Relaxed structures: Fd-3m YPt2(110) on Fm-3m Li3Sb(110)

3 cells of YPt2(110) on 4 of Li3Sb(110), with [1-1-2] along [1-10]; the film is strained by −1.3% and −1.3% in the plane and +1.3% along its normal. The learned potential PET-MAD placed the film on the substrate, for up to three pairs of terminations. DFT then relaxed up to 6 Å on each side of the interface, with the rest of the substrate held and the rest of the film rigid, and the same atoms of each slab alone.

The interface (120 Li, 60 Pt, 40 Sb and 30 Y atoms), relaxed in r2SCAN+rVV10:
250
Lattice="9.2287 0 0 0 13.0514 0 0 0 48" pbc="T T F"
Li 0.006 1.407 6.735
Li 4.62 1.407 6.735
Li 0.007 5.12 6.742
Li 4.621 5.12 6.742
Li 0.006 7.933 6.735
Li 4.62 7.933 6.735
Li 0.007 11.645 6.742
Li 4.621 11.645 6.742
Sb 2.312 0.004 6.795
Sb 6.927 0.004 6.795
Sb 2.312 6.53 6.795
Sb 6.927 6.53 6.795
Li 2.314 3.261 7.064
Li 6.929 3.261 7.064
Li 2.314 9.786 7.064
Li 6.929 9.786 7.064
Sb 0.001 3.265 8.968
Sb 4.616 3.265 8.968
Sb 0.001 9.79 8.968
Sb 4.616 9.79 8.968
Li 4.611 0 9.077
Li 9.226 0 9.077
Li 2.308 1.572 9.095
Li 6.923 1.572 9.095
Li 2.308 4.956 9.094
Li 6.922 4.956 9.094
Li 4.611 6.526 9.077
Li 9.226 6.526 9.077
Li 2.308 8.098 9.095
Li 6.923 8.098 9.095
Li 2.308 11.481 9.094
Li 6.922 11.481 9.094
Sb 2.307 0 11.36
Sb 6.921 0 11.36
Li 0 1.631 11.36
Li 4.614 1.631 11.36
Li 2.307 3.263 11.36
Li 6.921 3.263 11.36
Li 0 4.894 11.36
Li 4.614 4.894 11.36
Sb 2.307 6.526 11.36
Sb 6.921 6.526 11.36
Li 0 8.157 11.36
Li 4.614 8.157 11.36
Li 2.307 9.789 11.36
Li 6.921 9.789 11.36
Li 0 11.42 11.36
Li 4.614 11.42 11.36
Li 0 0 13.668
Li 4.614 0 13.668
Li 2.307 1.631 13.668
Li 6.921 1.631 13.668
Sb 0 3.263 13.668
Sb 4.614 3.263 13.668
Li 2.307 4.894 13.668
Li 6.921 4.894 13.668
Li 0 6.526 13.668
Li 4.614 6.526 13.668
Li 2.307 8.157 13.668
Li 6.921 8.157 13.668
Sb 0 9.789 13.668
Sb 4.614 9.789 13.668
Li 2.307 11.42 13.668
Li 6.921 11.42 13.668
Sb 2.307 0 15.975
Sb 6.921 0 15.975
Li 0 1.631 15.975
Li 4.614 1.631 15.975
Li 2.307 3.263 15.975
Li 6.921 3.263 15.975
Li 0 4.894 15.975
Li 4.614 4.894 15.975
Sb 2.307 6.526 15.975
Sb 6.921 6.526 15.975
Li 0 8.157 15.975
Li 4.614 8.157 15.975
Li 2.307 9.789 15.975
Li 6.921 9.789 15.975
Li 0 11.42 15.975
Li 4.614 11.42 15.975
Li 0 0 18.282
Li 4.614 0 18.282
Li 2.307 1.631 18.282
Li 6.921 1.631 18.282
Sb 0 3.263 18.282
Sb 4.614 3.263 18.282
Li 2.307 4.894 18.282
Li 6.921 4.894 18.282
Li 0 6.526 18.282
Li 4.614 6.526 18.282
Li 2.307 8.157 18.282
Li 6.921 8.157 18.282
Sb 0 9.789 18.282
Sb 4.614 9.789 18.282
Li 2.307 11.42 18.282
Li 6.921 11.42 18.282
Sb 2.307 0 20.589
Sb 6.921 0 20.589
Li 0 1.631 20.589
Li 4.614 1.631 20.589
Li 2.307 3.263 20.589
Li 6.921 3.263 20.589
Li 0 4.894 20.589
Li 4.614 4.894 20.589
Sb 2.307 6.526 20.589
Sb 6.921 6.526 20.589
Li 0 8.157 20.589
Li 4.614 8.157 20.589
Li 2.307 9.789 20.589
Li 6.921 9.789 20.589
Li 0 11.42 20.589
Li 4.614 11.42 20.589
Li 0 0 22.896
Li 4.614 0 22.896
Li 2.307 1.631 22.896
Li 6.921 1.631 22.896
Sb 0 3.263 22.896
Sb 4.614 3.263 22.896
Li 2.307 4.894 22.896
Li 6.921 4.894 22.896
Li 0 6.526 22.896
Li 4.614 6.526 22.896
Li 2.307 8.157 22.896
Li 6.921 8.157 22.896
Sb 0 9.789 22.896
Sb 4.614 9.789 22.896
Li 2.307 11.42 22.896
Li 6.921 11.42 22.896
Li 4.518 8.244 25.113
Li 0.103 8.276 25.095
Li 4.702 11.333 25.117
Li 9.114 11.298 25.096
Sb 6.917 0.035 25.165
Li 9.225 1.648 25.159
Li 4.606 1.7 25.16
Li 2.281 3.248 25.204
Li 6.934 3.275 25.209
Li 4.611 4.827 25.162
Li 9.222 4.875 25.153
Sb 2.301 6.492 25.16
Sb 6.925 6.528 25.303
Sb 2.294 13.047 25.304
Li 6.95 9.37 26.088
Li 2.268 10.201 26.079
Li 4.502 0.043 27.137
Li 4.716 6.5 27.136
Li 0.108 6.735 27.125
Li 9.109 12.828 27.134
Li 7.079 1.576 27.442
Li 2.147 4.949 27.431
Sb 9.221 3.266 27.518
Li 2.366 1.736 27.644
Li 6.844 4.789 27.648
Li 2.623 7.717 27.65
Sb 4.608 9.783 27.622
Sb 4.604 3.264 27.662
Sb 9.226 9.783 27.669
Li 6.586 11.859 27.652
Li 7.164 7.455 28.208
Li 2.066 12.12 28.209
Pt 0.447 1.174 29.213
Pt 8.765 5.351 29.213
Pt 2.373 9.754 29.16
Pt 6.842 9.817 29.157
Pt 5.545 0.891 29.268
Pt 3.678 5.632 29.264
Pt 3.035 1.07 30.412
Y 7.545 2.79 30.411
Y 1.688 3.738 30.395
Pt 6.189 5.465 30.426
Y 4.674 8.104 30.447
Y 4.538 11.471 30.445
Pt 4.617 3.267 30.521
Y 1.464 7.151 30.473
Y 7.747 12.424 30.477
Pt 9.223 9.796 30.631
Pt 7.766 7.577 30.652
Pt 1.458 12.009 30.652
Pt 5.269 1.1 31.939
Pt 0.796 1.208 31.88
Pt 8.435 5.336 31.88
Pt 3.95 5.437 31.936
Pt 2.356 9.823 31.882
Pt 6.867 9.761 31.88
Pt 7.68 1.003 33.192
Y 3.059 2.725 33.245
Pt 1.546 5.325 33.193
Y 6.154 7.053 33.237
Pt 2.973 7.574 33.221
Pt 6.056 11.939 33.218
Y 3.037 12.48 33.237
Pt 9.127 3.232 33.332
Y 6.128 3.754 33.255
Y 0.023 8.151 33.276
Pt 4.612 9.685 33.29
Y 9.163 11.386 33.271
Pt 0.766 1.096 34.607
Pt 5.383 1.088 34.608
Pt 3.843 5.447 34.607
Pt 8.459 5.438 34.608
Pt 2.306 9.789 34.608
Pt 6.919 9.797 34.607
Pt 3.074 1.089 35.974
Y 7.677 2.732 35.972
Pt 4.611 3.266 35.967
Y 1.55 3.801 35.972
Pt 6.151 5.44 35.974
Y 1.524 7.082 35.972
Pt 7.687 7.616 35.967
Y 4.627 8.151 35.972
Pt 9.227 9.79 35.974
Y 4.6 11.433 35.972
Pt 1.534 11.967 35.967
Y 7.703 12.502 35.972
Pt 5.375 1.101 37.347
Pt 8.451 5.451 37.347
Pt 2.299 9.802 37.347
Pt 0.777 1.083 37.351
Pt 3.853 5.434 37.351
Pt 6.93 9.784 37.351
Pt 7.689 1.083 38.649
Y 3.067 2.73 38.569
Pt 9.219 3.265 38.646
Y 6.163 3.804 38.569
Pt 1.536 5.434 38.649
Y 6.144 7.08 38.569
Pt 3.067 7.616 38.646
Y 0.01 8.154 38.569
Pt 4.613 9.784 38.649
Y 9.22 11.431 38.569
Pt 6.143 11.966 38.646
Y 3.087 12.505 38.569
Pt 5.614 0.929 40.343
Pt 8.69 5.28 40.343
Pt 2.538 9.63 40.343
Pt 0.528 1.265 40.355
Pt 3.604 5.616 40.355
Pt 6.681 9.966 40.355
Pt 3.074 1.092 40.982
Pt 4.609 3.27 40.98
Pt 6.15 5.442 40.982
Pt 7.686 7.62 40.98
Pt 9.226 9.793 40.982
Pt 1.533 11.971 40.98
Y 7.562 2.816 41.338
Y 1.661 3.727 41.338
Y 1.409 7.167 41.338
Y 4.737 8.078 41.338
Y 4.486 11.517 41.338
Y 7.813 12.428 41.338

The strained slab of Fd-3m YPt2(110) alone (60 Pt and 30 Y atoms), relaxed in r2SCAN+rVV10:
90
Lattice="9.2287 0 0 0 13.0514 0 0 0 25.6" pbc="T T F"
Pt 5.67 0.874 6.799
Pt 0.454 1.29 6.798
Pt 8.746 5.224 6.798
Pt 3.53 5.64 6.798
Pt 2.594 9.575 6.798
Pt 6.606 9.991 6.798
Y 7.572 2.793 7.844
Y 1.631 3.727 7.845
Y 1.419 7.144 7.842
Y 4.707 8.077 7.843
Y 4.496 11.494 7.844
Y 7.784 12.427 7.843
Pt 3.066 1.093 8.003
Pt 4.609 3.265 8.008
Pt 6.142 5.443 8.002
Pt 7.685 7.615 8.007
Pt 9.219 9.793 8.002
Pt 1.532 11.966 8.007
Pt 0.813 1.046 9.39
Pt 5.317 1.13 9.391
Pt 3.89 5.397 9.39
Pt 8.394 5.481 9.391
Pt 6.966 9.747 9.39
Pt 2.241 9.831 9.391
Pt 7.679 1.044 10.684
Y 3.04 2.72 10.715
Pt 9.175 3.249 10.677
Y 6.15 3.784 10.717
Pt 1.528 5.393 10.684
Y 6.116 7.071 10.714
Pt 3.022 7.599 10.677
Y 9.227 8.134 10.716
Pt 4.603 9.744 10.684
Y 9.193 11.421 10.715
Pt 6.099 11.949 10.677
Y 3.074 12.484 10.716
Pt 0.759 1.096 12.066
Pt 5.375 1.087 12.067
Pt 3.835 5.446 12.066
Pt 8.451 5.437 12.067
Pt 2.299 9.788 12.067
Pt 6.912 9.796 12.066
Pt 3.067 1.088 13.433
Y 7.669 2.731 13.431
Pt 4.603 3.265 13.426
Y 1.543 3.8 13.432
Pt 6.143 5.439 13.433
Y 1.517 7.082 13.431
Pt 7.679 7.615 13.426
Y 4.619 8.15 13.432
Pt 9.22 9.789 13.433
Y 4.593 11.432 13.431
Pt 1.527 11.966 13.426
Y 7.696 12.501 13.432
Pt 0.77 1.082 14.81
Pt 5.368 1.1 14.806
Pt 3.846 5.433 14.81
Pt 8.444 5.45 14.806
Pt 2.292 9.801 14.806
Pt 6.922 9.783 14.81
Y 3.06 2.729 16.029
Y 6.155 3.803 16.028
Y 6.136 7.079 16.029
Y 0.003 8.153 16.028
Y 9.212 11.43 16.029
Y 3.079 12.504 16.028
Pt 7.682 1.083 16.109
Pt 9.212 3.264 16.105
Pt 1.529 5.433 16.109
Pt 3.06 7.615 16.105
Pt 4.605 9.784 16.109
Pt 6.136 11.965 16.105
Pt 5.607 0.928 17.803
Pt 0.521 1.264 17.814
Pt 8.683 5.279 17.803
Pt 3.597 5.615 17.814
Pt 2.53 9.629 17.803
Pt 6.673 9.965 17.814
Pt 3.066 1.091 18.442
Pt 4.602 3.269 18.439
Pt 6.143 5.441 18.442
Pt 7.678 7.619 18.439
Pt 9.219 9.792 18.442
Pt 1.526 11.97 18.439
Y 7.555 2.815 18.798
Y 1.654 3.726 18.797
Y 1.402 7.166 18.798
Y 4.73 8.077 18.797
Y 4.479 11.516 18.798
Y 7.806 12.427 18.797

The interface (120 Li, 60 Pt, 40 Sb and 30 Y atoms), relaxed in r2SCAN+rVV10:
250
Lattice="9.2287 0 0 0 13.0514 0 0 0 50.4" pbc="T T F"
Li 0.006 1.407 7.444
Li 4.62 1.407 7.444
Li 0.006 7.933 7.444
Li 4.62 7.933 7.444
Sb 2.312 0.004 7.505
Sb 6.927 0.004 7.505
Li 0.007 5.12 7.451
Li 4.621 5.12 7.451
Sb 2.312 6.53 7.505
Sb 6.927 6.53 7.505
Li 0.007 11.645 7.451
Li 4.621 11.645 7.451
Li 2.314 3.261 7.774
Li 6.929 3.261 7.774
Li 2.314 9.786 7.774
Li 6.929 9.786 7.774
Sb 0.001 3.265 9.678
Sb 4.616 3.265 9.678
Sb 0.001 9.79 9.678
Sb 4.616 9.79 9.678
Li 4.611 0 9.787
Li 9.226 0 9.787
Li 2.308 1.572 9.805
Li 6.923 1.572 9.805
Li 2.308 4.956 9.803
Li 6.922 4.956 9.803
Li 4.611 6.526 9.787
Li 9.226 6.526 9.787
Li 2.308 8.098 9.805
Li 6.923 8.098 9.805
Li 2.308 11.481 9.803
Li 6.922 11.481 9.803
Sb 2.307 0 12.07
Sb 6.921 0 12.07
Li 0 1.631 12.07
Li 4.614 1.631 12.07
Li 2.307 3.263 12.07
Li 6.921 3.263 12.07
Li 0 4.894 12.07
Li 4.614 4.894 12.07
Sb 2.307 6.526 12.07
Sb 6.921 6.526 12.07
Li 0 8.157 12.07
Li 4.614 8.157 12.07
Li 2.307 9.789 12.07
Li 6.921 9.789 12.07
Li 0 11.42 12.07
Li 4.614 11.42 12.07
Li 0 0 14.377
Li 4.614 0 14.377
Li 2.307 1.631 14.377
Li 6.921 1.631 14.377
Sb 0 3.263 14.377
Sb 4.614 3.263 14.377
Li 2.307 4.894 14.377
Li 6.921 4.894 14.377
Li 0 6.526 14.377
Li 4.614 6.526 14.377
Li 2.307 8.157 14.377
Li 6.921 8.157 14.377
Sb 0 9.789 14.377
Sb 4.614 9.789 14.377
Li 2.307 11.42 14.377
Li 6.921 11.42 14.377
Sb 2.307 0 16.684
Sb 6.921 0 16.684
Li 0 1.631 16.684
Li 4.614 1.631 16.684
Li 2.307 3.263 16.684
Li 6.921 3.263 16.684
Li 0 4.894 16.684
Li 4.614 4.894 16.684
Sb 2.307 6.526 16.684
Sb 6.921 6.526 16.684
Li 0 8.157 16.684
Li 4.614 8.157 16.684
Li 2.307 9.789 16.684
Li 6.921 9.789 16.684
Li 0 11.42 16.684
Li 4.614 11.42 16.684
Li 0 0 18.992
Li 4.614 0 18.992
Li 2.307 1.631 18.992
Li 6.921 1.631 18.992
Sb 0 3.263 18.992
Sb 4.614 3.263 18.992
Li 2.307 4.894 18.992
Li 6.921 4.894 18.992
Li 0 6.526 18.992
Li 4.614 6.526 18.992
Li 2.307 8.157 18.992
Li 6.921 8.157 18.992
Sb 0 9.789 18.992
Sb 4.614 9.789 18.992
Li 2.307 11.42 18.992
Li 6.921 11.42 18.992
Sb 2.307 0 21.299
Sb 6.921 0 21.299
Li 0 1.631 21.299
Li 4.614 1.631 21.299
Li 2.307 3.263 21.299
Li 6.921 3.263 21.299
Li 0 4.894 21.299
Li 4.614 4.894 21.299
Sb 2.307 6.526 21.299
Sb 6.921 6.526 21.299
Li 0 8.157 21.299
Li 4.614 8.157 21.299
Li 2.307 9.789 21.299
Li 6.921 9.789 21.299
Li 0 11.42 21.299
Li 4.614 11.42 21.299
Li 0 0 23.606
Li 4.614 0 23.606
Li 2.307 1.631 23.606
Li 6.921 1.631 23.606
Sb 0 3.263 23.606
Sb 4.614 3.263 23.606
Li 2.307 4.894 23.606
Li 6.921 4.894 23.606
Li 0 6.526 23.606
Li 4.614 6.526 23.606
Li 2.307 8.157 23.606
Li 6.921 8.157 23.606
Sb 0 9.789 23.606
Sb 4.614 9.789 23.606
Li 2.307 11.42 23.606
Li 6.921 11.42 23.606
Li 7.029 9.797 25.697
Li 4.645 4.8 25.757
Sb 6.832 6.548 25.761
Sb 2.33 12.97 25.822
Sb 6.905 0.028 25.907
Li 0.053 1.602 25.871
Li 4.501 1.608 25.853
Li 4.624 8.241 25.916
Li 2.16 9.811 25.887
Li 9.148 5.039 25.981
Sb 2.369 6.565 25.991
Li 9.219 8.019 25.962
Li 4.631 11.422 25.952
Li 9.227 11.551 26.045
Li 2.226 3.529 26.14
Li 6.944 2.999 26.236
Li 4.558 6.225 27.806
Li 2.104 1.398 27.97
Li 6.98 8.084 27.956
Li 7.057 11.322 28.04
Li 5.181 0.131 28.238
Sb 4.428 3.172 28.229
Sb 9.111 3.407 28.221
Li 6.936 5.334 28.184
Sb 0.1 9.69 28.187
Li 2.228 11.563 28.29
Li 8.19 0.804 28.442
Li 1.941 5.286 28.517
Li 2.717 8.267 28.485
Sb 4.827 9.982 28.492
Li 0.393 7.333 29.548
Li 6.783 2.9 29.615
Pt 2.184 3.017 29.819
Pt 8.693 11.767 29.849
Pt 5.463 7.285 29.857
Pt 5.816 11.804 30.587
Y 7.283 9.237 30.868
Y 4.251 4.837 30.985
Pt 2.762 7.387 30.953
Y 1.174 0.541 31.117
Pt 7.409 0.857 31.105
Y 4.407 1.458 31.072
Pt 8.925 3.081 31.134
Y 1.396 10.12 31.118
Pt 1.199 5.302 31.183
Pt 4.272 9.612 31.156
Y 7.454 5.795 31.259
Pt 6.489 3.108 32.238
Pt 0.343 7.622 32.153
Pt 3.556 11.959 32.171
Pt 7.893 11.675 32.423
Pt 2.007 3.132 32.475
Pt 4.933 7.436 32.505
Pt 1.188 11.874 33.623
Pt 5.914 5.27 33.748
Pt 7.365 7.52 33.736
Y 5.831 0.367 33.784
Pt 2.808 0.932 33.779
Y 8.915 1.488 33.829
Pt 4.309 3.127 33.807
Y 8.924 4.676 33.849
Y 2.743 5.791 33.778
Pt 8.994 9.632 33.819
Y 5.815 10.124 33.767
Y 2.773 9.075 33.853
Pt 0.474 7.376 35.034
Pt 1.998 3.077 35.133
Pt 6.613 3.078 35.107
Pt 5.088 7.387 35.15
Pt 3.495 11.742 35.057
Pt 8.162 11.787 35.103
Y 1.199 0.369 36.485
Pt 7.362 0.903 36.479
Y 4.302 1.438 36.485
Pt 8.902 3.077 36.486
Y 4.276 4.72 36.485
Pt 1.21 5.253 36.479
Y 7.378 5.788 36.485
Pt 2.749 7.427 36.486
Y 7.352 9.07 36.485
Pt 4.286 9.604 36.479
Y 1.226 10.139 36.485
Pt 5.826 11.778 36.486
Pt 2.011 3.063 37.774
Pt 5.088 7.414 37.774
Pt 8.164 11.764 37.774
Pt 6.644 3.041 37.921
Pt 0.491 7.392 37.921
Pt 3.568 11.742 37.921
Y 8.905 1.444 39.139
Y 2.752 5.795 39.139
Y 5.828 10.145 39.139
Y 5.777 0.391 39.175
Pt 2.74 0.895 39.152
Pt 4.295 3.063 39.162
Y 8.853 4.741 39.175
Pt 5.816 5.245 39.152
Pt 7.372 7.413 39.162
Y 2.7 9.092 39.175
Pt 8.892 9.596 39.152
Pt 1.219 11.764 39.162
Pt 1.95 3.101 40.433
Pt 5.027 7.451 40.433
Pt 8.103 11.802 40.433
Pt 6.305 3.291 40.923
Pt 0.153 7.641 40.923
Pt 3.229 11.992 40.923
Pt 7.304 0.96 41.65
Pt 8.835 3.11 41.657
Pt 1.151 5.311 41.65
Pt 2.682 7.46 41.657
Pt 4.228 9.661 41.65
Pt 5.758 11.81 41.657
Y 4.357 1.399 42.038
Y 7.433 5.749 42.038
Y 1.28 10.1 42.038
Y 1.029 0.489 42.058
Y 4.106 4.84 42.058
Y 7.182 9.19 42.058
Pt 2.254 2.887 43.021
Pt 5.33 7.237 43.021
Pt 8.407 11.588 43.021

The strained slab of Fd-3m YPt2(110) alone (60 Pt and 30 Y atoms), relaxed in r2SCAN+rVV10:
90
Lattice="9.2287 0 0 0 13.0514 0 0 0 26.88" pbc="T T F"
Pt 2.265 2.879 6.919
Pt 5.341 7.23 6.919
Pt 8.417 11.58 6.919
Y 1.059 0.471 7.949
Y 4.36 1.402 7.941
Y 4.135 4.822 7.949
Y 7.436 5.752 7.941
Y 7.212 9.172 7.949
Y 1.284 10.103 7.941
Pt 7.327 0.957 8.259
Pt 8.858 3.105 8.264
Pt 1.174 5.308 8.259
Pt 2.705 7.456 8.264
Pt 4.25 9.658 8.259
Pt 5.781 11.806 8.264
Pt 6.338 3.269 9.027
Pt 0.185 7.62 9.027
Pt 3.262 11.97 9.027
Pt 1.962 3.124 9.492
Pt 5.039 7.475 9.492
Pt 8.115 11.825 9.492
Y 5.792 0.362 10.783
Pt 2.641 0.863 10.761
Y 8.891 1.435 10.813
Pt 4.306 2.954 10.772
Y 8.868 4.713 10.783
Pt 5.717 5.213 10.761
Y 2.739 5.785 10.813
Pt 7.382 7.304 10.772
Y 2.716 9.063 10.783
Pt 8.793 9.564 10.761
Y 5.815 10.136 10.813
Pt 1.23 11.655 10.772
Pt 6.656 3.059 12.034
Pt 0.503 7.41 12.034
Pt 3.58 11.76 12.034
Pt 2.009 3.065 12.127
Pt 5.085 7.416 12.127
Pt 8.161 11.766 12.127
Y 1.213 0.36 13.48
Pt 7.376 0.894 13.475
Y 4.316 1.429 13.481
Pt 8.916 3.068 13.482
Y 4.29 4.711 13.48
Pt 1.224 5.244 13.475
Y 7.392 5.779 13.481
Pt 2.764 7.418 13.482
Y 7.366 9.061 13.48
Pt 4.3 9.595 13.475
Y 1.24 10.129 13.481
Pt 5.84 11.769 13.482
Pt 2.025 3.054 14.77
Pt 5.102 7.405 14.77
Pt 8.178 11.755 14.77
Pt 6.658 3.032 14.917
Pt 0.505 7.383 14.917
Pt 3.582 11.733 14.917
Pt 2.754 0.886 16.148
Y 8.919 1.435 16.134
Pt 5.83 5.236 16.148
Y 2.766 5.785 16.134
Pt 8.906 9.587 16.148
Y 5.842 10.136 16.134
Y 5.791 0.382 16.171
Pt 4.309 3.054 16.158
Y 8.867 4.732 16.171
Pt 7.386 7.404 16.158
Y 2.714 9.083 16.171
Pt 1.233 11.755 16.158
Pt 1.965 3.092 17.429
Pt 5.041 7.442 17.429
Pt 8.117 11.793 17.429
Pt 6.319 3.282 17.919
Pt 0.167 7.632 17.919
Pt 3.243 11.983 17.919
Pt 7.318 0.951 18.646
Pt 1.165 5.301 18.646
Pt 4.242 9.652 18.646
Pt 8.849 3.1 18.652
Pt 2.696 7.451 18.652
Pt 5.773 11.801 18.652
Y 4.371 1.39 19.034
Y 7.447 5.74 19.034
Y 1.295 10.091 19.034
Y 1.043 0.48 19.054
Y 4.12 4.831 19.054
Y 7.196 9.181 19.054
Pt 2.268 2.878 20.017
Pt 5.345 7.228 20.017
Pt 8.421 11.579 20.017

The interface (120 Li, 60 Pt, 40 Sb and 30 Y atoms), relaxed in r2SCAN+rVV10:
250
Lattice="9.2287 0 0 0 13.0514 0 0 0 50.4" pbc="T T F"
Li 0.006 1.407 7.618
Li 4.62 1.407 7.618
Li 0.007 5.12 7.625
Li 4.621 5.12 7.625
Li 0.006 7.933 7.618
Li 4.62 7.933 7.618
Li 0.007 11.645 7.625
Li 4.621 11.645 7.625
Sb 2.312 0.004 7.679
Sb 6.927 0.004 7.679
Sb 2.312 6.53 7.679
Sb 6.927 6.53 7.679
Li 2.314 3.261 7.948
Li 6.929 3.261 7.948
Li 2.314 9.786 7.948
Li 6.929 9.786 7.948
Sb 0.001 3.265 9.852
Sb 4.616 3.265 9.852
Sb 0.001 9.79 9.852
Sb 4.616 9.79 9.852
Li 4.611 0 9.96
Li 9.226 0 9.96
Li 2.308 1.572 9.979
Li 6.923 1.572 9.979
Li 2.308 4.956 9.977
Li 6.922 4.956 9.977
Li 4.611 6.526 9.96
Li 9.226 6.526 9.96
Li 2.308 8.098 9.979
Li 6.923 8.098 9.979
Li 2.308 11.481 9.977
Li 6.922 11.481 9.977
Sb 2.307 0 12.244
Sb 6.921 0 12.244
Li 0 1.631 12.244
Li 4.614 1.631 12.244
Li 2.307 3.263 12.244
Li 6.921 3.263 12.244
Li 0 4.894 12.244
Li 4.614 4.894 12.244
Sb 2.307 6.526 12.244
Sb 6.921 6.526 12.244
Li 0 8.157 12.244
Li 4.614 8.157 12.244
Li 2.307 9.789 12.244
Li 6.921 9.789 12.244
Li 0 11.42 12.244
Li 4.614 11.42 12.244
Li 0 0 14.551
Li 4.614 0 14.551
Li 2.307 1.631 14.551
Li 6.921 1.631 14.551
Sb 0 3.263 14.551
Sb 4.614 3.263 14.551
Li 2.307 4.894 14.551
Li 6.921 4.894 14.551
Li 0 6.526 14.551
Li 4.614 6.526 14.551
Li 2.307 8.157 14.551
Li 6.921 8.157 14.551
Sb 0 9.789 14.551
Sb 4.614 9.789 14.551
Li 2.307 11.42 14.551
Li 6.921 11.42 14.551
Sb 2.307 0 16.858
Sb 6.921 0 16.858
Li 0 1.631 16.858
Li 4.614 1.631 16.858
Li 2.307 3.263 16.858
Li 6.921 3.263 16.858
Li 0 4.894 16.858
Li 4.614 4.894 16.858
Sb 2.307 6.526 16.858
Sb 6.921 6.526 16.858
Li 0 8.157 16.858
Li 4.614 8.157 16.858
Li 2.307 9.789 16.858
Li 6.921 9.789 16.858
Li 0 11.42 16.858
Li 4.614 11.42 16.858
Li 0 0 19.166
Li 4.614 0 19.166
Li 2.307 1.631 19.166
Li 6.921 1.631 19.166
Sb 0 3.263 19.166
Sb 4.614 3.263 19.166
Li 2.307 4.894 19.166
Li 6.921 4.894 19.166
Li 0 6.526 19.166
Li 4.614 6.526 19.166
Li 2.307 8.157 19.166
Li 6.921 8.157 19.166
Sb 0 9.789 19.166
Sb 4.614 9.789 19.166
Li 2.307 11.42 19.166
Li 6.921 11.42 19.166
Sb 2.307 0 21.473
Sb 6.921 0 21.473
Li 0 1.631 21.473
Li 4.614 1.631 21.473
Li 2.307 3.263 21.473
Li 6.921 3.263 21.473
Li 0 4.894 21.473
Li 4.614 4.894 21.473
Sb 2.307 6.526 21.473
Sb 6.921 6.526 21.473
Li 0 8.157 21.473
Li 4.614 8.157 21.473
Li 2.307 9.789 21.473
Li 6.921 9.789 21.473
Li 0 11.42 21.473
Li 4.614 11.42 21.473
Li 0 0 23.78
Li 4.614 0 23.78
Li 2.307 1.631 23.78
Li 6.921 1.631 23.78
Sb 0 3.263 23.78
Sb 4.614 3.263 23.78
Li 2.307 4.894 23.78
Li 6.921 4.894 23.78
Li 0 6.526 23.78
Li 4.614 6.526 23.78
Li 2.307 8.157 23.78
Li 6.921 8.157 23.78
Sb 0 9.789 23.78
Sb 4.614 9.789 23.78
Li 2.307 11.42 23.78
Li 6.921 11.42 23.78
Sb 2.326 6.542 25.855
Li 7.021 3.259 26.044
Li 9.219 5 25.999
Li 4.665 8.068 26.014
Li 4.641 1.648 26.089
Li 4.571 4.952 26.084
Sb 6.91 6.489 26.074
Li 0.009 8.037 26.073
Li 6.835 9.824 26.083
Li 2.352 9.936 26.114
Li 9.159 11.391 26.094
Li 4.616 11.534 26.129
Sb 2.267 13.034 26.074
Li 9.158 1.464 26.206
Li 2.168 3.01 26.157
Sb 6.887 13.036 26.345
Li 2.063 5.046 27.968
Li 2.695 7.974 28.015
Sb 9.037 3.378 28.199
Sb 4.9 9.765 28.215
Li 3.712 0.492 28.382
Sb 4.21 3.416 28.427
Li 6.723 4.904 28.449
Li 7.069 7.975 28.437
Sb 0.406 9.383 28.442
Li 1.014 12.227 28.439
Li 6.435 1.93 28.902
Li 7.46 10.762 29.109
Li 1.79 1.976 29.22
Li 9.124 6.446 29.232
Li 4.611 6.208 29.289
Li 2.759 10.673 29.362
Pt 3.887 1.908 30.787
Y 5.203 12.27 30.838
Pt 2.272 12.872 30.802
Y 8.55 0.378 30.878
Y 2.376 4.619 30.934
Pt 6.862 6.359 30.897
Pt 8.324 8.555 30.937
Pt 0.636 10.791 30.854
Y 8.346 3.724 31.03
Pt 5.425 4.131 30.961
Y 2.096 8.022 30.993
Y 5.371 8.956 31.019
Pt 6.313 1.78 31.808
Pt 7.437 10.873 31.869
Pt 1.513 2.046 32.026
Pt 0.05 6.288 31.983
Pt 4.445 6.392 31.983
Pt 3.026 10.652 32.045
Y 3.805 0.353 33.542
Pt 8.434 1.905 33.49
Y 3.824 3.57 33.544
Pt 0.66 4.15 33.531
Pt 2.251 6.283 33.529
Pt 3.743 8.499 33.525
Pt 5.308 10.666 33.518
Pt 6.812 12.853 33.539
Y 6.809 4.707 33.596
Y 6.91 7.961 33.583
Y 0.667 9.106 33.566
Y 0.704 12.306 33.567
Pt 1.49 1.996 34.833
Pt 6.09 2.038 34.773
Pt 4.573 6.33 34.813
Pt 9.161 6.358 34.814
Pt 3.019 10.686 34.843
Pt 7.648 10.662 34.789
Y 8.418 0.349 36.195
Pt 3.79 1.988 36.196
Y 8.392 3.631 36.195
Pt 5.326 4.165 36.189
Y 2.266 4.699 36.195
Pt 6.866 6.338 36.196
Y 2.239 7.981 36.195
Pt 8.402 8.515 36.189
Y 5.342 9.05 36.195
Pt 0.713 10.689 36.196
Y 5.316 12.332 36.195
Pt 2.25 12.866 36.189
Pt 1.483 1.986 37.563
Pt 6.096 1.995 37.562
Pt 4.56 6.337 37.563
Pt 9.172 6.346 37.562
Pt 3.02 10.696 37.562
Pt 7.636 10.687 37.563
Y 3.816 0.341 38.922
Pt 8.405 1.986 38.92
Y 3.766 3.639 38.923
Pt 0.709 4.165 38.909
Y 6.892 4.691 38.922
Pt 2.253 6.337 38.92
Y 6.843 7.989 38.923
Pt 3.786 8.516 38.909
Y 0.74 9.041 38.922
Pt 5.329 10.687 38.92
Y 0.69 12.34 38.923
Pt 6.862 12.866 38.909
Pt 1.515 1.974 40.218
Pt 6.066 2.007 40.215
Pt 4.591 6.325 40.218
Pt 9.142 6.358 40.215
Pt 2.99 10.708 40.215
Pt 7.667 10.675 40.218
Pt 3.792 1.978 41.585
Pt 5.317 4.164 41.576
Pt 6.869 6.329 41.585
Pt 8.394 8.514 41.576
Pt 0.716 10.679 41.585
Pt 2.241 12.865 41.576
Y 8.519 0.271 41.866
Y 8.286 3.699 41.86
Y 2.366 4.621 41.866
Y 2.133 8.049 41.86
Y 5.442 8.972 41.866
Y 5.21 12.399 41.86
Pt 6.37 1.795 42.823
Pt 1.202 2.185 42.827
Pt 0.217 6.146 42.823
Pt 4.278 6.535 42.827
Pt 3.294 10.496 42.823
Pt 7.354 10.886 42.827
